Relaxed structures from a DFT study of interstitial H in amorphous In-Zn oxide (In:Zn = 1:5)

They can include metastable forms and reference structures, such as a clean host or a free molecule. Learned potentials proposed many of the starting structures, and made any amorphous part.

A periodic cell (HIn12O78Zn60, charge +1), relaxed in r2SCAN:
151
Lattice="12.2385 0 0 0 12.2385 0 0 0 12.2385" pbc="T T T"
Zn 6.171 6.418 0.028
Zn 8.806 8.126 0.007
O 9.356 10.017 0.078
O 2.068 1.695 0.25
O 11.311 3.148 0.275
Zn 0.824 6.666 0.45
O 12.026 8.7 0.42
Zn 10.232 4.949 0.494
Zn 1.176 0.038 0.722
Zn 6.352 0.183 0.659
Zn 4.168 2.032 0.695
O 1.897 4.912 0.732
O 6.495 2.086 0.812
Zn 0.928 3.18 0.751
In 10.135 1.492 0.897
O 11.451 12.057 1.105
O 4.5 0.196 1.445
O 8.886 3.833 1.357
O 11.466 6.012 1.631
Zn 3.72 10.629 1.565
O 6.83 10.713 1.712
Zn 1.051 9.328 1.777
O 1.928 7.552 1.942
Zn 10.899 7.921 1.901
Zn 8.711 10.104 1.902
O 6.03 6.26 2.043
In 4.024 7.204 1.961
O 8.963 8.096 1.998
O 1.911 11.016 2.203
O 4.29 3.105 2.405
Zn 7.388 2.139 2.511
Zn 2.702 4.222 2.479
Zn 5.604 4.463 2.646
O 9.097 1.249 2.716
O 0.997 3.299 2.756
O 4.393 9.079 2.8
Zn 7.558 7.157 2.933
Zn 11.188 11.281 2.898
Zn 11.866 4.65 2.987
O 11.728 9.372 3.042
Zn 8.866 4.543 3.063
Zn 4.453 1.118 3.179
O 3.527 5.736 3.543
In 6.048 10.346 3.625
Zn 1.652 6.706 3.685
O 9.332 10.702 3.665
O 6.369 0.911 3.785
O 7.058 3.785 3.784
Zn 0.973 1.802 3.949
O 11.668 0.627 4.037
Zn 10.259 2.045 4.148
O 10.407 3.923 4.107
O 2.82 1.033 4.181
O 8.683 6.112 4.21
O 7.076 8.585 4.184
Zn 2.185 11.457 4.195
Zn 8.231 0.011 4.332
O 0.26 5.721 4.568
Zn 3.572 9.125 4.673
O 4.279 10.951 4.663
Zn 0.186 9.02 4.784
Zn 6.242 2.334 5.048
O 1.937 8.157 4.973
Zn 10.563 5.996 5.094
In 9.108 9.123 5.085
Zn 4.374 5.124 5.303
O 0.727 10.819 5.379
O 10.878 7.963 5.53
O 7.057 11.087 5.511
O 9.445 0.953 5.607
Zn 3.094 2.248 5.733
O 1.216 2.564 5.732
O 4.679 3.234 5.689
In 7.766 4.847 5.696
Zn 1.016 4.497 5.846
Zn 6.257 7.853 5.833
In 11.175 11.978 5.97
O 6.026 5.926 6.159
Zn 5.227 11.627 6.25
O 4.343 8.229 6.306
O 7.406 2.95 6.547
O 2.81 5.211 6.489
Zn 2.592 7.137 6.544
O 7.919 8.421 6.736
O 9.893 10.449 6.739
O 9.511 5.434 6.752
Zn 8.499 1.468 7.191
Zn 11.839 7.963 7.242
O 5.157 0.974 7.348
Zn 1.228 10.881 7.314
O 3.109 11.002 7.309
O 0.136 4.151 7.546
In 7.833 10.518 7.5
O 0.035 0.333 7.684
Zn 0.687 2.224 7.695
Zn 5.782 2.811 7.684
Zn 8.972 7.104 7.748
Zn 10.467 4.281 7.94
O 1.237 7.12 7.909
Zn 3.346 0.491 8.053
Zn 3.259 4.182 8.092
In 4.2 9.341 8.107
O 5.795 10.662 8.097
O 2.643 2.267 8.181
Zn 5.83 6.147 8.247
H 10.641 1.742 8.314
O 9.909 2.381 8.34
O 0.196 9.607 8.253
O 8.04 0.162 8.604
O 5.106 4.413 8.578
O 10.517 7.749 8.695
Zn 10.477 9.78 8.703
O 7.64 6.442 8.991
In 0.768 5.456 9.117
O 5.221 7.798 9.213
In 5.864 0.182 9.388
O 8.386 9.626 9.365
Zn 1.131 8.481 9.543
O 6.51 2.185 9.572
O 11.057 4.973 9.721
Zn 7.103 8.232 9.747
O 2.893 9.21 9.749
Zn 12.207 0.058 9.796
Zn 8.43 1.922 9.899
O 0.292 2.004 9.889
O 2.374 4.448 9.86
O 3.729 0.307 10.021
O 10.748 11.088 10.135
Zn 8.378 5.321 10.339
In 2.419 2.167 10.398
Zn 5.569 3.687 10.365
Zn 10.898 6.898 10.401
Zn 11.057 3.182 10.544
O 9.045 3.563 10.74
O 0.634 6.963 10.696
In 8.706 11.252 10.72
Zn 2.94 10.915 10.831
Zn 4.054 8.127 10.889
O 1.085 11.344 11.205
O 6.588 11.466 11.174
O 4.052 3.176 11.402
O 6.702 4.858 11.392
O 8.989 0.928 11.521
Zn 3.213 4.989 11.56
O 9.488 6.444 11.615
O 6.88 8.161 11.742
Zn 11.418 10.392 11.911
O 4.16 6.646 12.114
O 4.125 9.794 12.084
Zn 7.666 3.322 12.174
Zn 6.072 9.851 12.237

A periodic cell (HIn12O78Zn60, charge +1), relaxed in HSE06:
151
Lattice="12.2385 0 0 0 12.2385 0 0 0 12.2385" pbc="T T T"
Zn 6.155 6.412 0.031
Zn 8.785 8.13 0.007
O 9.337 10.024 0.081
O 2.047 1.701 0.238
O 11.273 3.13 0.304
O 12.02 8.696 0.419
Zn 10.209 4.981 0.51
Zn 0.821 6.662 0.456
Zn 1.191 0.019 0.705
Zn 6.339 0.184 0.656
Zn 4.137 2.03 0.687
O 1.887 4.9 0.73
O 6.525 2.079 0.807
Zn 0.901 3.177 0.764
In 10.161 1.429 0.856
O 11.466 12.028 1.103
O 4.494 0.202 1.439
O 8.798 3.986 1.357
O 11.469 6.011 1.637
Zn 3.735 10.619 1.569
O 6.809 10.708 1.731
Zn 1.049 9.312 1.778
O 1.934 7.543 1.948
Zn 10.895 7.922 1.898
Zn 8.688 10.089 1.908
O 6.019 6.266 2.043
In 4.018 7.191 1.965
O 8.957 8.089 1.99
O 1.922 11.001 2.191
O 4.302 3.108 2.386
Zn 7.41 2.149 2.504
Zn 2.709 4.218 2.47
Zn 5.63 4.455 2.627
O 9.132 1.281 2.661
O 1.003 3.301 2.762
O 4.396 9.053 2.804
Zn 7.561 7.152 2.944
Zn 11.196 11.28 2.91
Zn 11.87 4.65 3.001
O 11.728 9.371 3.039
Zn 8.873 4.537 3.103
Zn 4.474 1.127 3.168
O 3.523 5.732 3.541
In 6.04 10.315 3.633
Zn 1.66 6.705 3.699
O 9.326 10.701 3.665
O 6.395 0.93 3.789
O 7.061 3.792 3.794
O 11.68 0.628 4.045
Zn 0.987 1.812 3.964
Zn 10.262 2.033 4.126
O 10.414 3.915 4.111
O 2.836 1.03 4.175
O 8.675 6.117 4.239
O 7.085 8.585 4.192
Zn 2.191 11.46 4.176
Zn 8.218 0.003 4.34
O 0.254 5.725 4.579
Zn 3.582 9.101 4.681
O 4.28 10.932 4.652
Zn 0.182 9.029 4.781
Zn 6.257 2.36 5.044
O 1.931 8.159 4.982
Zn 10.556 6.013 5.104
In 9.105 9.144 5.1
Zn 4.375 5.125 5.318
O 0.721 10.83 5.366
O 10.867 7.985 5.533
O 7.045 11.07 5.507
O 9.444 0.947 5.588
Zn 3.11 2.236 5.724
O 1.238 2.573 5.74
O 4.683 3.236 5.682
In 7.767 4.859 5.714
Zn 6.268 7.854 5.845
Zn 1.019 4.503 5.861
In 11.176 11.989 5.969
O 6.035 5.93 6.165
Zn 5.22 11.617 6.248
O 4.344 8.231 6.324
O 7.415 2.966 6.549
O 2.814 5.217 6.499
Zn 2.583 7.139 6.554
O 7.926 8.441 6.739
O 9.886 10.473 6.731
O 9.51 5.434 6.761
Zn 8.512 1.476 7.175
O 5.151 0.97 7.337
Zn 11.831 7.959 7.252
Zn 1.228 10.88 7.294
O 3.111 10.998 7.321
In 7.827 10.527 7.5
O 0.14 4.15 7.558
O 0.029 0.335 7.673
Zn 0.695 2.223 7.697
Zn 5.79 2.802 7.681
Zn 8.97 7.111 7.75
Zn 10.474 4.279 7.947
O 1.223 7.103 7.912
Zn 3.366 0.482 8.08
Zn 3.254 4.171 8.098
In 4.208 9.347 8.112
O 5.794 10.665 8.102
O 2.639 2.254 8.204
O 0.202 9.603 8.239
H 10.64 1.747 8.336
O 9.908 2.379 8.332
Zn 5.831 6.136 8.263
O 8.031 0.163 8.578
O 5.101 4.401 8.572
O 10.51 7.763 8.696
Zn 10.482 9.791 8.686
O 7.64 6.444 8.987
In 0.764 5.453 9.125
O 5.218 7.802 9.207
In 5.876 0.178 9.384
O 8.375 9.639 9.355
Zn 1.143 8.474 9.527
O 6.508 2.17 9.566
O 11.066 4.97 9.726
Zn 7.1 8.23 9.739
O 2.903 9.203 9.74
Zn 12.203 0.052 9.798
Zn 8.429 1.924 9.894
O 0.283 2 9.904
O 2.361 4.449 9.857
O 3.752 0.307 10.032
O 10.748 11.072 10.137
In 2.407 2.168 10.397
Zn 5.56 3.667 10.357
Zn 8.368 5.333 10.359
Zn 10.909 6.901 10.392
Zn 11.047 3.188 10.566
O 9.036 3.564 10.736
O 0.639 6.961 10.692
In 8.709 11.238 10.713
Zn 2.951 10.908 10.819
Zn 4.067 8.129 10.891
O 1.098 11.342 11.191
O 6.602 11.474 11.171
O 4.037 3.168 11.389
O 6.678 4.862 11.37
O 9.032 0.909 11.477
Zn 3.198 4.982 11.561
O 9.493 6.468 11.597
O 6.866 8.158 11.732
Zn 11.408 10.382 11.914
O 4.146 6.646 12.123
O 4.135 9.797 12.081
Zn 7.666 3.35 12.179
Zn 6.081 9.857 12.232

A periodic cell (HIn12O78Zn60, net moment 1 μB), relaxed in r2SCAN:
151
Lattice="12.2385 0 0 0 12.2385 0 0 0 12.2385" pbc="T T T"
Zn 6.17 6.389 0.044
Zn 6.057 9.811 0.03
O 9.369 10.026 0.072
O 11.345 3.132 0.158
O 2.082 1.691 0.278
Zn 10.241 4.87 0.386
Zn 0.822 6.645 0.42
O 11.999 8.69 0.366
Zn 1.125 0.067 0.678
Zn 6.347 0.153 0.735
Zn 0.927 3.193 0.723
O 1.889 4.926 0.697
Zn 4.156 2.034 0.835
In 10.117 1.562 0.878
O 6.481 2.053 0.869
O 11.415 12.086 1.091
O 8.959 3.711 1.355
O 4.499 0.146 1.511
O 11.442 5.99 1.576
Zn 3.68 10.598 1.586
Zn 1.018 9.312 1.722
O 6.864 10.661 1.718
O 1.914 7.565 1.913
Zn 10.893 7.894 1.854
Zn 8.757 10.09 1.901
In 4.022 7.226 1.966
O 8.966 8.088 1.964
O 6.041 6.276 2.054
O 1.839 11.019 2.141
O 4.273 3.224 2.373
Zn 7.421 2.089 2.542
Zn 2.708 4.298 2.453
Zn 5.651 4.452 2.614
O 9.157 1.212 2.743
O 1.004 3.357 2.728
O 4.372 9.096 2.82
Zn 7.624 7.092 2.914
Zn 11.132 11.296 2.868
Zn 11.884 4.71 2.974
O 11.714 9.366 3
Zn 8.95 4.455 3.056
Zn 4.478 0.601 3.402
O 3.48 5.827 3.55
In 6.135 10.187 3.606
O 7.117 3.782 3.735
Zn 1.665 6.775 3.698
O 9.349 10.694 3.674
O 6.434 0.883 3.845
O 11.84 0.588 4.047
Zn 1.066 1.973 4.01
Zn 1.62 11.607 4.031
Zn 10.379 2 4.12
O 10.497 3.878 4.106
O 2.769 0.91 4.197
O 8.752 6.05 4.161
O 7.145 8.479 4.212
Zn 8.268 0.018 4.372
O 0.288 5.753 4.583
O 4.506 11.027 4.612
Zn 3.51 9.355 4.729
Zn 0.122 8.96 4.754
Zn 6.231 2.396 5.001
O 1.945 8.25 4.969
Zn 10.591 5.986 5.114
In 9.081 9.17 5.161
Zn 4.348 5.186 5.261
O 0.595 10.737 5.42
O 7.198 10.947 5.51
O 9.542 0.969 5.599
O 4.682 3.337 5.554
O 10.838 7.967 5.552
In 7.767 4.88 5.67
Zn 3.28 2.06 5.795
O 1.404 2.6 5.793
Zn 1.086 4.516 5.863
Zn 6.246 7.877 5.876
In 11.191 11.992 6.065
O 6.027 5.958 6.154
Zn 5.423 11.7 6.206
O 4.345 8.319 6.281
O 7.413 3.005 6.522
O 2.841 5.283 6.521
Zn 2.596 7.204 6.535
H 7.265 0.631 6.67
O 9.518 5.454 6.737
O 7.896 8.434 6.81
O 9.894 10.462 6.816
O 4.861 1.12 6.984
Zn 8.629 1.556 7.228
Zn 11.814 7.955 7.261
Zn 1.247 10.806 7.316
O 3.109 10.96 7.27
O 0.106 4.144 7.508
Zn 5.779 2.793 7.624
In 7.86 10.531 7.592
O 0.19 0.285 7.677
Zn 0.673 2.228 7.729
Zn 8.964 7.076 7.761
Zn 10.399 4.184 7.911
O 1.218 7.109 7.89
Zn 3.322 0.442 8.059
Zn 3.255 4.157 8.073
In 4.235 9.387 8.108
O 5.785 10.802 8.081
Zn 5.818 6.132 8.226
O 2.655 2.249 8.271
O 0.188 9.582 8.287
O 9.847 2.419 8.426
O 5.11 4.393 8.559
O 10.49 7.75 8.713
O 8.056 0.115 8.763
Zn 10.48 9.763 8.758
O 7.618 6.416 8.997
In 0.751 5.418 9.093
O 5.235 7.821 9.187
O 8.373 9.612 9.442
In 5.876 0.165 9.526
O 6.465 2.159 9.491
Zn 1.145 8.441 9.538
Zn 12.187 0.081 9.729
O 11.044 4.956 9.7
O 2.904 9.192 9.74
Zn 8.471 1.99 9.835
Zn 7.112 8.197 9.764
O 0.344 1.992 9.887
O 2.396 4.474 9.853
O 3.763 0.243 10.009
O 10.744 11.116 10.136
Zn 5.544 3.657 10.346
Zn 8.341 5.305 10.348
In 2.438 2.164 10.426
Zn 11.004 3.086 10.381
Zn 10.891 6.853 10.394
O 0.629 6.936 10.677
In 8.712 11.3 10.749
O 9.027 3.599 10.827
Zn 2.917 10.879 10.843
Zn 4.058 8.106 10.877
O 1.075 11.346 11.184
O 6.581 11.434 11.257
O 4.067 3.135 11.44
O 6.666 4.812 11.417
O 8.915 0.982 11.547
Zn 3.238 4.967 11.559
O 9.465 6.439 11.608
O 6.867 8.133 11.753
Zn 11.425 10.404 11.885
O 4.165 6.643 12.118
O 4.106 9.765 12.102
Zn 7.641 3.269 12.198
Zn 8.81 8.138 12.212

A periodic cell (HIn12O78Zn60, net moment 1 μB), relaxed in HSE06:
151
Lattice="12.2385 0 0 0 12.2385 0 0 0 12.2385" pbc="T T T"
Zn 6.067 9.817 0.03
Zn 6.15 6.394 0.053
O 9.347 10.033 0.072
O 11.335 3.111 0.153
O 2.073 1.693 0.262
Zn 10.237 4.865 0.378
Zn 0.816 6.641 0.427
O 11.983 8.694 0.366
Zn 1.127 0.057 0.662
Zn 6.334 0.151 0.737
Zn 0.915 3.189 0.728
O 1.88 4.92 0.694
Zn 4.137 2.033 0.827
In 10.116 1.55 0.855
O 6.504 2.044 0.868
O 11.413 12.085 1.085
O 8.956 3.73 1.36
O 4.492 0.145 1.507
O 11.437 5.981 1.579
Zn 3.684 10.587 1.587
Zn 1.003 9.301 1.724
O 6.846 10.656 1.735
Zn 10.884 7.889 1.847
O 1.913 7.561 1.918
Zn 8.736 10.078 1.905
In 4.013 7.213 1.971
O 8.955 8.083 1.959
O 6.034 6.279 2.06
O 1.841 11.007 2.131
O 4.277 3.24 2.34
Zn 2.709 4.297 2.446
Zn 7.434 2.075 2.543
Zn 5.669 4.442 2.609
O 9.179 1.212 2.716
O 1.007 3.358 2.729
O 4.381 9.072 2.817
Zn 7.62 7.096 2.931
Zn 11.119 11.303 2.866
Zn 11.883 4.704 2.986
O 11.702 9.37 2.997
Zn 8.956 4.432 3.075
Zn 4.482 0.586 3.397
O 3.476 5.827 3.547
In 6.133 10.179 3.614
O 7.123 3.77 3.736
Zn 1.667 6.771 3.707
O 9.334 10.691 3.681
O 6.443 0.877 3.844
O 11.855 0.585 4.048
Zn 1.079 1.985 4.022
Zn 1.605 11.623 4.01
Zn 10.378 1.982 4.109
O 10.501 3.862 4.111
O 2.773 0.909 4.194
O 8.738 6.035 4.169
O 7.152 8.494 4.222
Zn 8.259 0.011 4.395
O 0.276 5.755 4.588
O 4.5 11.006 4.591
Zn 0.113 8.969 4.746
Zn 3.525 9.312 4.714
Zn 6.237 2.391 5.002
O 1.934 8.246 4.975
Zn 10.575 5.998 5.115
In 9.08 9.187 5.176
Zn 4.35 5.189 5.275
O 0.591 10.743 5.41
O 4.689 3.342 5.525
O 7.176 10.957 5.531
O 9.551 0.956 5.6
O 10.827 7.981 5.554
In 7.765 4.87 5.674
Zn 3.29 2.068 5.782
O 1.417 2.614 5.799
Zn 1.086 4.528 5.88
Zn 6.256 7.878 5.885
In 11.198 11.987 6.06
O 6.045 5.959 6.155
Zn 5.364 11.662 6.217
O 4.347 8.321 6.295
O 7.427 2.993 6.516
O 2.847 5.293 6.529
Zn 2.583 7.207 6.544
H 7.206 0.612 6.686
O 9.505 5.452 6.739
O 7.902 8.452 6.811
O 9.888 10.476 6.808
O 4.86 1.124 6.952
Zn 8.694 1.593 7.23
Zn 11.806 7.955 7.271
Zn 1.255 10.812 7.295
O 3.122 10.963 7.284
O 0.121 4.152 7.527
Zn 5.799 2.775 7.628
In 7.854 10.544 7.588
O 0.185 0.284 7.662
Zn 0.69 2.23 7.737
Zn 8.961 7.082 7.761
Zn 10.418 4.211 7.922
O 1.205 7.099 7.896
Zn 3.357 0.448 8.077
Zn 3.26 4.158 8.08
In 4.239 9.387 8.115
O 5.78 10.8 8.096
Zn 5.827 6.123 8.234
O 2.667 2.248 8.285
O 0.196 9.584 8.271
O 9.875 2.447 8.465
O 5.12 4.38 8.549
O 8.046 0.129 8.722
O 10.482 7.764 8.716
Zn 10.485 9.776 8.74
O 7.62 6.423 9
In 0.755 5.425 9.109
O 5.231 7.822 9.18
O 8.357 9.633 9.43
In 5.898 0.154 9.535
O 6.463 2.144 9.492
Zn 1.151 8.444 9.527
Zn 12.193 0.073 9.725
O 11.06 4.962 9.713
O 2.913 9.188 9.732
Zn 8.468 1.999 9.841
O 2.396 4.488 9.848
Zn 7.108 8.204 9.754
O 0.36 1.983 9.888
O 3.795 0.242 10.013
O 10.744 11.108 10.134
Zn 5.542 3.646 10.34
In 2.436 2.169 10.423
Zn 11 3.079 10.369
Zn 8.329 5.322 10.374
Zn 10.897 6.861 10.392
O 0.632 6.944 10.678
In 8.72 11.297 10.738
O 9.013 3.609 10.834
Zn 2.929 10.88 10.83
Zn 4.069 8.113 10.881
O 1.087 11.343 11.172
O 6.601 11.441 11.259
O 4.057 3.131 11.424
O 6.645 4.818 11.417
O 8.95 0.97 11.515
Zn 3.228 4.962 11.564
O 9.471 6.452 11.606
O 6.856 8.132 11.741
Zn 11.406 10.41 11.895
O 4.151 6.649 12.131
O 4.117 9.773 12.096
Zn 7.638 3.299 12.215
Zn 8.791 8.141 12.215

A periodic cell (HIn12O78Zn60, charge -1), relaxed in r2SCAN:
151
Lattice="12.2385 0 0 0 12.2385 0 0 0 12.2385" pbc="T T T"
Zn 8.792 8.072 0.002
Zn 6.158 6.266 0.139
Zn 6.034 9.703 0.11
O 9.395 9.955 0.125
O 11.35 3.15 0.198
O 2.074 1.7 0.281
Zn 10.258 4.889 0.448
Zn 0.807 6.694 0.391
O 12.02 8.673 0.379
O 1.787 4.981 0.631
Zn 1.141 0.069 0.676
Zn 0.947 3.216 0.725
Zn 6.366 0.09 0.843
Zn 4.219 2.048 0.815
In 10.139 1.552 0.878
O 6.474 1.996 0.892
O 11.431 12.066 1.076
O 8.952 3.698 1.315
O 4.487 0.165 1.538
O 11.431 6.02 1.613
Zn 3.675 10.604 1.595
O 4.249 3.762 1.697
Zn 1.041 9.318 1.723
O 6.849 10.588 1.793
O 1.922 7.586 1.91
Zn 10.9 7.914 1.89
Zn 8.749 10.038 1.94
In 4.035 7.245 1.991
O 8.969 8.047 1.982
O 6.016 6.291 2.132
O 1.833 11.029 2.13
Zn 2.668 4.447 2.446
Zn 7.433 2.1 2.556
O 9.156 1.191 2.716
O 1.044 3.421 2.731
Zn 5.588 4.386 2.805
Zn 7.618 7.061 2.924
O 4.331 9.133 2.881
Zn 11.129 11.286 2.852
Zn 8.985 4.442 3.026
Zn 11.908 4.753 2.998
O 11.749 9.367 3.007
Zn 4.498 0.469 3.46
O 3.41 5.928 3.595
O 7.189 3.783 3.708
Zn 1.639 6.873 3.721
In 6.128 10.105 3.682
O 9.391 10.678 3.672
O 6.444 0.884 3.877
O 11.877 0.592 4.001
Zn 1.054 2.007 3.975
Zn 1.533 11.648 4.004
O 2.742 0.91 4.083
Zn 10.399 1.99 4.061
O 10.532 3.859 4.069
O 8.807 6.043 4.139
O 7.144 8.396 4.26
Zn 8.271 12.235 4.34
O 0.282 5.806 4.62
O 4.569 3.417 4.664
O 4.577 11.064 4.72
Zn 0.091 9.002 4.791
Zn 3.48 9.452 4.831
Zn 6.185 2.432 5.023
O 1.926 8.313 5.033
Zn 10.595 6.049 5.127
In 9.013 9.23 5.228
Zn 4.346 5.224 5.264
O 0.557 10.78 5.441
O 9.558 0.97 5.51
O 7.291 10.846 5.46
Zn 3.313 2.191 5.556
In 7.78 4.947 5.638
O 10.799 8.025 5.576
O 1.444 2.643 5.755
Zn 1.099 4.553 5.879
Zn 6.228 7.887 5.94
In 11.161 12.023 6.09
O 6.002 5.956 6.157
Zn 5.666 11.909 6.185
O 4.33 8.333 6.316
O 7.3 3.134 6.476
Zn 2.615 7.192 6.55
O 2.889 5.248 6.56
O 4.767 1.375 6.698
O 9.533 5.47 6.737
H 7.2 0.647 6.815
O 7.86 8.453 6.885
O 9.87 10.507 6.889
Zn 8.525 1.616 7.041
Zn 11.813 7.951 7.264
Zn 1.237 10.838 7.335
O 3.093 10.985 7.276
O 0.123 4.13 7.513
O 0.174 0.305 7.687
Zn 0.697 2.225 7.7
Zn 5.875 2.703 7.74
In 7.863 10.593 7.685
Zn 8.945 7.075 7.782
Zn 10.402 4.142 7.891
O 1.209 7.079 7.871
Zn 3.425 0.494 7.958
Zn 3.251 4.124 8.147
In 4.264 9.448 8.114
O 5.772 10.915 8.052
O 9.781 2.37 8.249
Zn 5.818 6.114 8.235
O 2.638 2.226 8.301
O 0.186 9.584 8.281
O 5.13 4.355 8.526
O 10.488 7.744 8.706
Zn 10.471 9.75 8.789
O 7.618 6.36 9.013
In 0.76 5.403 9.117
O 8.04 12.23 9.066
O 5.25 7.83 9.173
O 6.467 2.108 9.52
Zn 1.157 8.437 9.508
O 8.373 9.543 9.492
In 5.911 0.107 9.694
Zn 12.162 0.078 9.738
Zn 8.554 1.848 9.744
O 11.031 4.939 9.675
O 2.926 9.16 9.735
Zn 7.119 8.136 9.809
O 0.294 1.989 9.906
O 2.401 4.481 9.898
O 3.787 0.185 9.953
O 10.755 11.086 10.179
Zn 5.567 3.654 10.339
Zn 8.363 5.228 10.348
In 2.404 2.105 10.42
Zn 11.013 3.114 10.437
Zn 10.868 6.838 10.375
O 0.592 6.961 10.643
O 9.028 3.485 10.736
Zn 2.932 10.847 10.83
Zn 4.063 8.046 10.874
In 8.711 11.233 10.851
O 1.104 11.359 11.171
O 4.079 3.013 11.317
O 6.709 4.751 11.425
O 6.562 11.334 11.395
O 8.89 0.952 11.617
O 9.471 6.386 11.606
Zn 3.306 4.836 11.693
O 6.853 8.04 11.8
Zn 11.454 10.381 11.898
Zn 7.673 3.139 12.148
O 4.176 6.611 12.139
O 4.081 9.719 12.133

A periodic cell (HIn12O78Zn60, charge -1), relaxed in HSE06:
151
Lattice="12.2385 0 0 0 12.2385 0 0 0 12.2385" pbc="T T T"
Zn 8.774 8.074 0.001
Zn 6.141 6.268 0.135
Zn 6.043 9.709 0.107
O 9.374 9.96 0.123
O 11.34 3.132 0.204
O 2.064 1.699 0.266
Zn 10.252 4.888 0.449
Zn 0.804 6.688 0.398
O 12.009 8.677 0.378
O 1.785 4.971 0.633
Zn 1.142 0.057 0.662
Zn 0.936 3.208 0.736
Zn 6.353 0.085 0.839
Zn 4.21 2.046 0.802
In 10.138 1.538 0.86
O 6.491 1.985 0.886
O 11.429 12.064 1.074
O 8.945 3.718 1.32
O 4.484 0.162 1.54
O 11.43 6.013 1.616
Zn 3.679 10.595 1.596
O 4.257 3.73 1.72
Zn 1.03 9.307 1.727
O 6.835 10.582 1.804
O 1.926 7.581 1.913
Zn 10.895 7.91 1.88
Zn 8.732 10.026 1.942
In 4.029 7.237 1.99
O 8.962 8.041 1.974
O 6.01 6.298 2.129
O 1.836 11.018 2.124
Zn 2.677 4.436 2.433
Zn 7.438 2.091 2.553
O 9.172 1.194 2.693
O 1.048 3.421 2.736
Zn 5.593 4.398 2.801
Zn 7.616 7.066 2.935
O 4.341 9.113 2.877
Zn 11.12 11.292 2.853
Zn 8.987 4.414 3.048
Zn 11.909 4.747 3.009
O 11.739 9.369 3.003
Zn 4.502 0.462 3.459
O 3.415 5.924 3.586
O 7.188 3.773 3.706
Zn 1.648 6.866 3.728
In 6.13 10.1 3.684
O 9.38 10.674 3.674
O 6.452 0.881 3.881
O 11.895 0.594 3.996
Zn 1.074 2.018 3.989
Zn 10.406 1.973 4.046
Zn 1.521 11.663 3.987
O 2.749 0.908 4.091
O 10.538 3.844 4.069
O 8.794 6.031 4.142
O 7.148 8.408 4.264
Zn 8.269 12.232 4.36
O 0.274 5.809 4.622
O 4.578 3.424 4.684
O 4.58 11.046 4.703
Zn 0.083 9.012 4.783
Zn 3.501 9.411 4.812
Zn 6.194 2.437 5.017
O 1.917 8.31 5.033
Zn 10.582 6.066 5.127
In 9.007 9.248 5.241
Zn 4.344 5.224 5.276
O 0.548 10.787 5.434
O 9.579 0.961 5.504
O 7.285 10.839 5.464
Zn 3.324 2.19 5.557
In 7.778 4.953 5.641
O 10.789 8.042 5.579
O 1.458 2.654 5.765
Zn 1.097 4.56 5.892
Zn 6.236 7.892 5.946
In 11.166 12.018 6.093
O 6.014 5.963 6.156
Zn 5.649 11.894 6.184
O 4.33 8.335 6.327
O 7.307 3.146 6.468
O 2.89 5.261 6.567
Zn 2.6 7.2 6.558
O 4.77 1.367 6.703
O 9.523 5.475 6.735
H 7.21 0.652 6.823
O 7.866 8.466 6.883
O 9.862 10.523 6.885
Zn 8.548 1.64 7.021
Zn 11.801 7.958 7.275
Zn 1.238 10.841 7.32
O 3.093 10.987 7.301
O 0.127 4.134 7.525
O 0.167 0.306 7.679
Zn 0.708 2.227 7.71
Zn 5.894 2.691 7.737
In 7.86 10.608 7.684
Zn 8.943 7.083 7.785
Zn 10.406 4.154 7.894
O 1.194 7.075 7.875
Zn 3.447 0.495 7.981
In 4.267 9.454 8.114
O 5.774 10.91 8.055
Zn 3.253 4.125 8.153
Zn 5.825 6.103 8.241
O 2.642 2.224 8.318
O 9.776 2.385 8.258
O 0.187 9.586 8.274
O 5.133 4.343 8.519
O 10.481 7.754 8.713
Zn 10.469 9.759 8.782
O 7.62 6.362 9.013
In 0.754 5.411 9.12
O 8.036 12.222 9.07
O 5.246 7.834 9.162
O 6.466 2.093 9.52
Zn 1.163 8.438 9.501
O 8.364 9.553 9.479
In 5.928 0.097 9.695
Zn 12.165 0.071 9.738
Zn 8.553 1.849 9.747
O 11.041 4.941 9.68
O 2.934 9.158 9.725
Zn 7.114 8.14 9.794
O 0.299 1.985 9.911
O 2.39 4.496 9.887
O 3.817 0.186 9.96
O 10.754 11.08 10.182
Zn 5.562 3.635 10.332
In 2.397 2.114 10.421
Zn 11.011 3.116 10.44
Zn 8.354 5.238 10.368
Zn 10.873 6.839 10.373
O 0.595 6.963 10.643
O 9.024 3.491 10.74
Zn 2.941 10.849 10.814
In 8.714 11.23 10.841
Zn 4.077 8.057 10.873
O 1.115 11.359 11.16
O 4.061 3.027 11.31
O 6.69 4.751 11.42
O 6.574 11.338 11.394
O 8.923 0.941 11.594
O 9.475 6.396 11.603
Zn 3.283 4.848 11.677
O 6.842 8.04 11.786
Zn 11.432 10.387 11.911
O 4.164 6.618 12.145
O 4.09 9.725 12.127
Zn 7.673 3.164 12.161
